Relaxed structures from a DFT study of the etch step *Hf + *OH + HI(g) → *Hf-I + H2O(g) (HI turning OH into H2O) on hydroxylated monoclinic HfO2(-111), with 2.3 terminal OH and 2.3 bridging OH per nm²

They can include metastable forms and reference structures, such as a clean host or a free molecule. Learned potentials proposed many of the starting structures, and made any amorphous part.

A slab (H13Hf36IO78), relaxed in r2SCAN+rVV10 with the first 45 atoms held:
128
Lattice="11.8704 0 0 -4.9449 11.0328 0 0 0 27.5" pbc="T T F"
H 5.751 0.775 6.004
H 0.148 4.439 6
H 6.411 8.122 6.001
O 6.536 0.742 6.556
O 0.933 4.409 6.553
O 7.196 8.091 6.554
H 7.313 2.317 6.789
H 1.708 5.995 6.787
H -3.897 9.674 6.787
O 7.827 3.063 7.194
O 2.221 6.74 7.193
O -3.384 10.418 7.194
O 10.59 0.437 7.717
O 4.985 4.115 7.717
O -0.62 7.793 7.717
O 4.18 0.523 7.891
O -1.425 4.201 7.891
O 4.84 7.878 7.891
O 1.743 1.992 8.309
Hf 9.5 2.307 8.263
O 8.008 5.67 8.308
Hf 3.895 5.984 8.263
O 2.403 9.348 8.307
Hf -1.71 9.662 8.263
Hf 6.26 0.164 8.485
O 8.253 0.694 8.528
Hf 3.756 2.563 8.468
Hf 0.655 3.841 8.484
O 2.648 4.372 8.528
Hf -1.849 6.241 8.467
Hf 6.92 7.519 8.484
O -2.957 8.05 8.527
Hf 4.416 9.918 8.467
Hf 0.508 0.409 8.787
Hf 6.774 4.087 8.787
Hf 1.168 7.764 8.787
O 5.817 2.115 9.188
O 0.213 5.793 9.187
O 6.478 9.47 9.187
O -0.555 2.245 9.378
O 5.71 5.923 9.378
O 0.105 9.6 9.378
O 8.502 3.201 9.728
O 2.897 6.879 9.728
O -2.708 10.556 9.728
O 3.703 2.771 10.436
O -1.905 6.462 10.441
O 4.362 10.114 10.434
O 6.615 0.16 10.786
O 1.002 3.832 10.795
O 7.285 7.504 10.796
O 0.2 0.296 10.94
O 6.473 3.971 10.944
O 0.865 7.658 10.941
Hf 5.482 1.98 11.293
Hf -0.132 5.678 11.329
Hf 6.166 9.321 11.295
Hf -0.272 2.284 11.545
Hf 6.007 5.96 11.547
Hf 0.39 9.636 11.542
O 4.215 0.421 11.601
O -1.389 4.089 11.6
O 4.889 7.766 11.61
O 9.611 1.677 11.672
Hf 8.517 3.506 11.744
O 4.027 5.351 11.676
Hf 2.912 7.161 11.747
O -1.575 9.05 11.708
Hf -2.709 10.857 11.749
Hf 8.368 0.103 11.971
Hf 2.748 3.798 11.984
Hf -2.819 7.463 12.034
O 1.751 1.809 12.342
O 2.438 9.141 12.342
O 8.033 5.473 12.357
O 7.224 1.943 12.542
O 1.639 5.63 12.504
O -3.967 9.303 12.514
O 5.208 10.355 12.845
O 4.553 2.983 12.868
O -1.069 6.661 12.893
O -0.311 2.533 13.581
O 5.98 6.212 13.576
O 0.448 9.997 13.559
O 8.802 3.507 13.884
O 3.218 7.211 13.913
O -2.44 10.938 13.904
O 2.415 3.664 14.071
O -3.196 7.319 14.132
O 3.087 11.009 14.084
Hf 1.446 1.706 14.507
Hf 7.733 5.36 14.512
Hf 2.144 9.02 14.472
Hf 7.598 1.943 14.697
O 6.236 8.754 14.74
Hf 4.488 3.225 14.828
O -0.015 5.07 14.774
Hf 1.973 5.603 14.802
Hf -3.629 9.294 14.808
Hf 5.152 10.559 14.806
O 5.628 1.395 14.86
O 0.916 7.462 14.913
O 0.218 0.107 15.007
O 6.526 3.752 15.035
Hf -1.134 6.892 14.976
Hf 5.01 7.141 15.043
Hf -0.643 10.848 14.982
Hf -1.268 3.484 15.063
O -1.55 8.992 15.249
O 4.074 5.242 15.387
O 9.582 1.581 15.452
O 3.254 1.685 15.557
O 9.49 5.261 15.555
O 3.903 9.028 15.584
O 0.4 2.711 16.102
O 6.684 6.394 16.097
O 0.983 9.996 16.161
H 0.925 3.457 16.511
H 7.21 7.14 16.497
O 1.753 4.924 16.692
O -3.855 8.684 16.707
H 6.794 0.322 16.775
O 7.326 1.162 16.808
H 0.684 9.287 16.771
H 8.168 0.975 17.238
H 2.504 4.921 17.29
H -3.076 8.517 17.261
I -0.74 7.236 17.915

A slab (H13Hf36IO78), relaxed in r2SCAN+rVV10 with the first 45 atoms held:
128
Lattice="11.8704 0 0 -4.9449 11.0328 0 0 0 27.5" pbc="T T F"
H 5.751 0.775 6.004
H 0.148 4.439 6
H 6.411 8.122 6.001
O 6.536 0.742 6.556
O 0.933 4.409 6.553
O 7.196 8.091 6.554
H 7.313 2.317 6.789
H 1.708 5.995 6.787
H -3.897 9.674 6.787
O 7.827 3.063 7.194
O 2.221 6.74 7.193
O -3.384 10.418 7.194
O 10.59 0.437 7.717
O 4.985 4.115 7.717
O -0.62 7.793 7.717
O 4.18 0.523 7.891
O -1.425 4.201 7.891
O 4.84 7.878 7.891
O 1.743 1.992 8.309
Hf 9.5 2.307 8.263
O 8.008 5.67 8.308
Hf 3.895 5.984 8.263
O 2.403 9.348 8.307
Hf -1.71 9.662 8.263
Hf 6.26 0.164 8.485
O 8.253 0.694 8.528
Hf 3.756 2.563 8.468
Hf 0.655 3.841 8.484
O 2.648 4.372 8.528
Hf -1.849 6.241 8.467
Hf 6.92 7.519 8.484
O -2.957 8.05 8.527
Hf 4.416 9.918 8.467
Hf 0.508 0.409 8.787
Hf 6.774 4.087 8.787
Hf 1.168 7.764 8.787
O 5.817 2.115 9.188
O 0.213 5.793 9.187
O 6.478 9.47 9.187
O -0.555 2.245 9.378
O 5.71 5.923 9.378
O 0.105 9.6 9.378
O 8.502 3.201 9.728
O 2.897 6.879 9.728
O -2.708 10.556 9.728
O 3.698 2.768 10.434
O -1.904 6.449 10.438
O 4.361 10.123 10.434
O 6.613 0.147 10.783
O 1.007 3.829 10.79
O 7.278 7.504 10.792
O 0.206 0.299 10.94
O 6.47 3.978 10.938
O 0.865 7.654 10.941
Hf 5.491 1.976 11.295
Hf -0.121 5.66 11.306
Hf 6.155 9.332 11.297
Hf -0.267 2.279 11.546
Hf 5.999 5.957 11.544
Hf 0.393 9.632 11.546
O 4.223 0.414 11.611
O -1.383 4.09 11.616
O 4.885 7.77 11.609
O 9.627 1.68 11.677
O 4.019 5.36 11.677
Hf 2.908 7.175 11.75
O -1.582 9.036 11.686
Hf 8.51 3.492 11.752
Hf -2.698 10.85 11.752
Hf 8.361 0.119 11.983
Hf 2.755 3.796 11.984
Hf -2.841 7.469 12.002
O 1.77 1.796 12.355
O 8.034 5.469 12.358
O 2.432 9.152 12.353
O 7.233 1.947 12.499
O 1.632 5.63 12.51
O -3.971 9.306 12.51
O 4.548 3.005 12.847
O 5.212 10.36 12.848
O -1.059 6.668 12.872
O -0.275 2.546 13.578
O 5.983 6.221 13.574
O 0.389 9.909 13.573
O 8.798 3.507 13.913
O 3.211 7.207 13.915
O -2.407 10.889 13.92
O 2.423 3.661 14.086
O -3.182 7.336 14.1
O 3.09 11.019 14.083
Hf 1.473 1.683 14.51
Hf 7.729 5.352 14.505
Hf 2.134 9.042 14.506
O 5.595 1.396 14.745
Hf 7.589 1.925 14.807
Hf 4.494 3.212 14.809
O -0.002 5.072 14.787
Hf 1.991 5.615 14.782
O 6.257 8.752 14.752
Hf -3.618 9.287 14.801
Hf 5.155 10.57 14.812
Hf -1.117 6.888 14.863
O 0.242 0.101 15.002
Hf -1.266 3.467 15.038
O 6.504 3.772 15.004
Hf 5.01 7.15 15.039
O 0.91 7.457 14.957
Hf -0.598 10.826 15.035
O 9.667 1.569 15.413
O 4.056 5.246 15.403
O -1.547 8.939 15.396
O -2.365 5.309 15.547
O 3.262 1.669 15.576
O 3.923 9.021 15.574
O 0.42 2.711 16.108
O 6.683 6.389 16.1
O 1.079 10.066 16.097
H 0.933 3.445 16.517
H 7.204 7.134 16.5
H 1.594 10.811 16.505
O 7.307 1.338 16.734
O -3.889 8.696 16.734
O 1.732 5.103 16.758
H -3.077 8.662 17.248
H 8.095 1.301 17.282
H 2.554 5.054 17.255
I -0.363 6.583 18.106
H -1.658 7.329 18.759

A slab (H13Hf36IO78), relaxed in r2SCAN+rVV10 with the first 45 atoms held:
128
Lattice="11.8704 0 0 -4.9449 11.0328 0 0 0 27.5" pbc="T T F"
H 5.751 0.775 6.004
H 0.148 4.439 6
H 6.411 8.122 6.001
O 6.536 0.742 6.556
O 0.933 4.409 6.553
O 7.196 8.091 6.554
H 7.313 2.317 6.789
H 1.708 5.995 6.787
H -3.897 9.674 6.787
O 7.827 3.063 7.194
O 2.221 6.74 7.193
O -3.384 10.418 7.194
O 10.59 0.437 7.717
O 4.985 4.115 7.717
O -0.62 7.793 7.717
O 4.18 0.523 7.891
O -1.425 4.201 7.891
O 4.84 7.878 7.891
O 1.743 1.992 8.309
Hf 9.5 2.307 8.263
O 8.008 5.67 8.308
Hf 3.895 5.984 8.263
O 2.403 9.348 8.307
Hf -1.71 9.662 8.263
Hf 6.26 0.164 8.485
O 8.253 0.694 8.528
Hf 3.756 2.563 8.468
Hf 0.655 3.841 8.484
O 2.648 4.372 8.528
Hf -1.849 6.241 8.467
Hf 6.92 7.519 8.484
O -2.957 8.05 8.527
Hf 4.416 9.918 8.467
Hf 0.508 0.409 8.787
Hf 6.774 4.087 8.787
Hf 1.168 7.764 8.787
O 5.817 2.115 9.188
O 0.213 5.793 9.187
O 6.478 9.47 9.187
O -0.555 2.245 9.378
O 5.71 5.923 9.378
O 0.105 9.6 9.378
O 8.502 3.201 9.728
O 2.897 6.879 9.728
O -2.708 10.556 9.728
O 3.699 2.768 10.434
O -1.905 6.449 10.438
O 4.361 10.122 10.434
O 6.613 0.148 10.784
O 1.006 3.828 10.788
O 7.278 7.503 10.792
O 0.206 0.298 10.939
O 6.471 3.978 10.939
O 0.865 7.654 10.94
Hf 5.49 1.977 11.295
Hf -0.12 5.659 11.304
Hf 6.154 9.331 11.298
Hf -0.267 2.278 11.544
Hf 6 5.956 11.546
Hf 0.393 9.632 11.545
O 4.223 0.414 11.614
O -1.382 4.09 11.617
O 4.886 7.769 11.614
O 9.626 1.681 11.677
O 4.021 5.36 11.677
O -1.583 9.036 11.687
Hf 8.51 3.494 11.752
Hf 2.907 7.172 11.751
Hf -2.7 10.85 11.752
Hf 8.361 0.119 11.983
Hf 2.754 3.797 11.984
Hf -2.842 7.469 12.001
O 1.769 1.796 12.353
O 8.035 5.471 12.361
O 2.433 9.15 12.353
O 7.234 1.948 12.502
O 1.632 5.628 12.507
O -3.972 9.304 12.511
O 4.55 3.007 12.847
O 5.211 10.363 12.847
O -1.061 6.669 12.867
O -0.278 2.54 13.576
O 5.985 6.214 13.577
O 0.393 9.911 13.571
O 8.799 3.513 13.917
O 3.208 7.205 13.918
O -2.413 10.892 13.92
O 2.422 3.661 14.081
O -3.178 7.334 14.104
O 3.087 11.016 14.083
Hf 1.468 1.686 14.511
Hf 7.732 5.354 14.513
Hf 2.134 9.039 14.504
O 5.597 1.398 14.743
O 6.253 8.75 14.739
Hf 7.589 1.925 14.806
Hf 4.493 3.216 14.809
O -0.01 5.072 14.773
Hf 1.984 5.608 14.796
Hf -3.621 9.288 14.808
Hf 5.153 10.566 14.811
Hf -1.119 6.882 14.854
O 0.24 0.099 15.005
Hf -1.264 3.463 15.037
O 6.506 3.772 15.009
Hf 5.008 7.147 15.037
O 0.908 7.455 14.96
Hf -0.602 10.835 15.023
O 9.663 1.568 15.413
O 4.059 5.248 15.402
O -1.545 8.948 15.391
O 3.262 1.672 15.572
O -2.357 5.31 15.572
O 3.92 9.021 15.576
O 0.416 2.712 16.103
O 6.682 6.391 16.101
O 1.06 10.058 16.106
H 0.938 3.463 16.495
H 7.196 7.146 16.495
H 1.579 10.805 16.508
O 7.305 1.322 16.731
O 1.725 5.003 16.731
O 7.957 8.695 16.73
H 2.538 4.95 17.241
H 8.098 1.277 17.272
H -3.144 8.616 17.301
I -0.541 7.411 18.058
H -0.645 5.994 18.832

A slab (H11Hf36IO77), relaxed in r2SCAN+rVV10 with the first 45 atoms held:
125
Lattice="11.8704 0 0 -4.9449 11.0328 0 0 0 27.5" pbc="T T F"
H 5.75 0.78 6
H 0.15 4.44 6
H 6.41 8.12 6
O 6.54 0.74 6.56
O 0.93 4.41 6.55
O 7.2 8.09 6.55
H 7.31 2.32 6.79
H 1.71 6 6.79
H -3.9 9.67 6.79
O 7.83 3.06 7.19
O 2.22 6.74 7.19
O -3.38 10.42 7.19
O 10.59 0.44 7.72
O 4.99 4.11 7.72
O -0.62 7.79 7.72
O 4.18 0.52 7.89
O -1.43 4.2 7.89
O 4.84 7.88 7.89
O 1.74 1.99 8.31
Hf 9.5 2.31 8.26
O 8.01 5.67 8.31
Hf 3.9 5.98 8.26
O 2.4 9.35 8.31
Hf -1.71 9.66 8.26
Hf 6.26 0.16 8.48
O 8.25 0.69 8.53
Hf 3.76 2.56 8.47
Hf 0.65 3.84 8.48
O 2.65 4.37 8.53
Hf -1.85 6.24 8.47
Hf 6.92 7.52 8.48
O -2.96 8.05 8.53
Hf 4.42 9.92 8.47
Hf 0.51 0.41 8.79
Hf 6.77 4.09 8.79
Hf 1.17 7.76 8.79
O 5.82 2.12 9.19
O 0.21 5.79 9.19
O 6.48 9.47 9.19
O -0.56 2.25 9.38
O 5.71 5.92 9.38
O 0.1 9.6 9.38
O 8.5 3.2 9.73
O 2.9 6.88 9.73
O -2.71 10.56 9.73
O 3.7 2.768 10.434
O -1.907 6.451 10.437
O 4.363 10.122 10.438
O 6.614 0.144 10.79
O 1.008 3.83 10.784
O 7.277 7.51 10.798
O 0.204 0.297 10.944
O 6.471 3.979 10.942
O 0.863 7.654 10.94
Hf 5.494 1.977 11.297
Hf -0.115 5.653 11.299
Hf 6.148 9.333 11.301
Hf -0.268 2.28 11.547
O 4.224 0.414 11.604
O -1.385 4.091 11.603
Hf 5.999 5.956 11.554
O 4.885 7.766 11.613
Hf 0.39 9.632 11.553
O 9.63 1.674 11.69
O 4.024 5.361 11.683
O -1.59 9.037 11.686
Hf -2.693 10.861 11.747
Hf 8.513 3.489 11.753
Hf 2.905 7.173 11.756
Hf 8.359 0.113 11.993
Hf 2.756 3.801 11.983
Hf -2.847 7.467 11.995
O 1.772 1.803 12.345
O 8.037 5.468 12.358
O 2.427 9.146 12.359
O 7.238 1.946 12.503
O 1.63 5.632 12.502
O -3.97 9.312 12.531
O 4.549 3.003 12.845
O -1.066 6.672 12.856
O 5.197 10.328 12.859
O -0.268 2.576 13.568
O 5.995 6.229 13.586
O 0.386 9.908 13.582
O 8.808 3.519 13.922
O 3.203 7.201 13.925
O -2.389 10.9 13.909
O 2.429 3.668 14.077
O -3.202 7.333 14.103
O 3.087 11.01 14.09
Hf 1.478 1.703 14.501
Hf 7.744 5.345 14.509
Hf 2.13 9.036 14.515
O 5.598 1.388 14.742
Hf -3.597 9.32 14.742
Hf 7.594 1.92 14.811
Hf 4.497 3.215 14.809
O -0.008 5.071 14.755
Hf 1.985 5.606 14.815
Hf -1.118 6.885 14.821
O 6.295 8.742 14.804
Hf 5.159 10.565 14.824
O 0.236 0.114 14.872
Hf -1.254 3.467 15.044
O 6.51 3.763 14.986
Hf 5.008 7.148 15.048
O 0.899 7.452 15
Hf -0.595 10.831 15.056
O -1.57 8.911 15.328
O 9.675 1.56 15.398
O 4.062 5.248 15.4
O 3.269 1.673 15.564
O -2.348 5.332 15.576
O 3.929 9.007 15.567
O 0.423 2.702 16.093
O 6.658 6.315 16.114
O 1.077 10.062 16.104
H 0.937 3.442 16.513
H 1.59 10.804 16.52
O 7.311 1.335 16.732
O 1.706 5.004 16.732
H 7.148 6.914 16.707
H 8.08 1.301 17.308
H 2.477 4.974 17.304
I -3.903 9.244 17.649

A slab (H11Hf36IO77), relaxed in r2SCAN+rVV10 with the first 45 atoms held:
125
Lattice="11.8704 0 0 -4.9449 11.0328 0 0 0 27.5" pbc="T T F"
H 5.751 0.775 6.004
H 0.148 4.439 6
H 6.411 8.122 6.001
O 6.536 0.742 6.556
O 0.933 4.409 6.553
O 7.196 8.091 6.554
H 7.313 2.317 6.789
H 1.708 5.995 6.787
H -3.897 9.674 6.787
O 7.827 3.063 7.194
O 2.221 6.74 7.193
O -3.384 10.418 7.194
O 10.59 0.437 7.717
O 4.985 4.115 7.717
O -0.62 7.793 7.717
O 4.18 0.523 7.891
O -1.425 4.201 7.891
O 4.84 7.878 7.891
O 1.743 1.992 8.309
Hf 9.5 2.307 8.263
O 8.008 5.67 8.308
Hf 3.895 5.984 8.263
O 2.403 9.348 8.307
Hf -1.71 9.662 8.263
Hf 6.26 0.164 8.485
O 8.253 0.694 8.528
Hf 3.756 2.563 8.468
Hf 0.655 3.841 8.484
O 2.648 4.372 8.528
Hf -1.849 6.241 8.467
Hf 6.92 7.519 8.484
O -2.957 8.05 8.527
Hf 4.416 9.918 8.467
Hf 0.508 0.409 8.787
Hf 6.774 4.087 8.787
Hf 1.168 7.764 8.787
O 5.817 2.115 9.188
O 0.213 5.793 9.187
O 6.478 9.47 9.187
O -0.555 2.245 9.378
O 5.71 5.923 9.378
O 0.105 9.6 9.378
O 8.502 3.201 9.728
O 2.897 6.879 9.728
O -2.708 10.556 9.728
O 3.702 2.752 10.433
O -1.905 6.438 10.44
O 4.357 10.127 10.43
O 6.613 0.153 10.783
O 1.006 3.845 10.803
O 7.276 7.494 10.794
O 0.199 0.305 10.945
O 6.467 3.977 10.939
O 0.865 7.645 10.939
Hf 5.503 1.97 11.297
Hf -0.131 5.657 11.287
Hf 6.158 9.342 11.292
Hf 0.39 9.632 11.545
O 4.228 0.409 11.62
Hf -0.273 2.292 11.605
O -1.388 4.095 11.611
Hf 5.991 5.948 11.555
O 4.888 7.767 11.59
O 9.635 1.688 11.708
O 3.999 5.36 11.67
Hf 2.924 7.203 11.727
O -1.582 9.021 11.675
Hf -2.701 10.843 11.75
Hf 8.515 3.497 11.769
Hf 8.361 0.123 11.985
Hf 2.77 3.767 11.963
Hf -2.853 7.471 11.994
O 1.771 1.786 12.337
O 2.424 9.161 12.329
O 8.017 5.47 12.368
O 7.245 1.957 12.499
O 1.625 5.637 12.541
O -3.975 9.308 12.489
O 4.556 3.004 12.841
O 5.195 10.345 12.835
O -1.033 6.647 12.879
O -0.236 2.631 13.635
O 5.924 6.168 13.595
O 0.366 9.859 13.575
O 3.221 7.233 13.864
O -2.405 10.862 13.914
O 8.8 3.541 13.979
O 2.438 3.649 14.057
O -3.196 7.354 14.06
O 3.051 10.996 14.067
Hf 1.463 1.659 14.492
Hf 7.719 5.357 14.516
Hf 2.137 9.058 14.503
Hf 1.991 5.632 14.6
O 5.585 1.385 14.692
O 6.245 8.713 14.721
Hf 7.601 1.923 14.817
Hf 4.485 3.188 14.81
Hf -1.096 6.921 14.838
Hf -3.631 9.265 14.81
Hf 5.143 10.56 14.798
O 0.239 0.06 14.972
O 6.469 3.774 15.013
O 0.951 7.447 15.011
Hf -0.596 10.823 15.033
O 0.088 5.1 15.06
Hf 4.988 7.154 15.062
Hf -1.291 3.499 15.233
O 9.677 1.507 15.264
O -1.548 8.914 15.419
O 3.853 5.282 15.483
O -2.339 5.422 15.483
O 3.271 1.643 15.562
O 3.916 9.005 15.575
O 0.516 2.62 16.075
O 6.651 6.379 16.102
O 1.081 10.073 16.086
H 7.166 7.117 16.526
H 1.601 10.813 16.507
O 7.292 1.3 16.702
O 7.941 8.677 16.727
H 0.47 2.349 16.997
H -3.171 8.635 17.316
H 7.979 1.472 17.36
I 9.87 3.413 18.061
